Relaxed structures: Zn0.5Cd0.5Se/Hg0.375Zn0.1875Cd0.3125Mg0.125Se on InP(001)

Each layer is strained to the substrate's lattice, and an alloy is one quasirandom cell.

A superlattice of the two layers (Cd19Hg11Mg2Se48Zn16), relaxed in r2SCAN:
96
Lattice="8.3226 0 0 0 8.3226 0 0 0 36.2202" pbc="T T T"
Zn 0.029 0.017 0.765
Cd 4.125 0.005 0.839
Cd 0.033 4.15 0.827
Cd 4.127 4.141 0.874
Se 6.373 0.099 2.219
Se 1.943 8.314 2.322
Se 6.254 4.068 2.396
Se 2.067 4.171 2.493
Zn 2.041 2.036 3.724
Zn 6.29 2.034 3.723
Zn 2.043 6.288 3.755
Cd 6.295 6.3 3.779
Se 4.162 1.951 4.996
Se 0.006 2.072 5.128
Se 4.043 6.351 5.148
Se 0.134 6.241 5.277
Zn 0.037 0.039 6.525
Zn 4.123 0.039 6.521
Zn 0.036 4.113 6.532
Cd 4.113 4.101 6.534
Se 6.244 0.006 7.781
Se 2.078 0.125 7.909
Se 6.359 4.161 7.923
Se 1.95 4.043 8.056
Zn 2.043 2.03 9.447
Cd 2.025 6.298 9.434
Cd 6.311 2.029 9.462
Cd 6.305 6.301 9.45
Se 4.054 2.058 10.817
Se 0.137 1.921 10.994
Se 4.161 6.258 10.954
Se 0.008 6.387 11.134
Cd 4.099 4.112 12.445
Cd 4.114 0.046 12.51
Cd 0.046 4.111 12.454
Zn 0.049 0.039 12.588
Se 6.322 0.143 13.956
Se 6.228 4.039 13.962
Se 2.01 0.007 14.105
Se 2.081 4.16 14.113
Zn 2.084 2.094 15.445
Zn 6.224 2.103 15.431
Zn 2.091 6.234 15.441
Cd 6.229 6.249 15.384
Se 8.31 2.127 16.739
Se 4.157 2.201 16.805
Se 0.096 6.209 16.826
Se 4.063 6.111 16.886
Hg 0.003 0.038 18.343
Hg 4.136 0.022 18.308
Cd 0.008 4.137 18.444
Zn 4.13 4.134 18.358
Se 6.095 4.17 19.841
Se 2.208 4.16 19.891
Se 6.225 8.317 19.925
Se 2.08 0.003 19.963
Hg 6.186 2.1 21.515
Cd 6.206 6.225 21.499
Hg 2.117 2.099 21.551
Hg 2.136 6.236 21.577
Se 8.305 2.042 23.114
Se 8.283 6.291 23.113
Se 4.162 1.981 23.222
Se 4.218 6.365 23.22
Cd 8.291 4.161 24.641
Zn 4.186 0.021 24.685
Mg 8.303 0.012 24.651
Cd 4.177 4.169 24.658
Se 6.176 0.115 26.139
Se 2.149 8.249 26.05
Se 2.071 4.245 26.192
Se 6.237 4.055 26.268
Hg 2.129 2.043 27.663
Zn 6.202 2.058 27.664
Mg 2.139 6.28 27.683
Cd 6.2 6.28 27.669
Se 8.197 2.068 29.071
Se 0.058 6.248 29.112
Se 4.29 2.187 29.216
Se 4.121 6.104 29.27
Hg 4.176 0.005 30.706
Hg 8.29 0.015 30.719
Zn 4.195 4.135 30.739
Cd 8.307 4.148 30.685
Se 2.178 4.15 32.153
Se 6.162 4.183 32.219
Se 2.071 8.314 32.298
Se 6.239 8.296 32.362
Hg 2.069 2.12 33.848
Hg 6.262 2.119 33.892
Hg 2.075 6.195 33.878
Cd 6.264 6.201 33.927
Se 0.029 1.998 35.539
Se 4.145 2.094 35.476
Se 4.167 6.214 35.499
Se 0.008 6.326 35.564
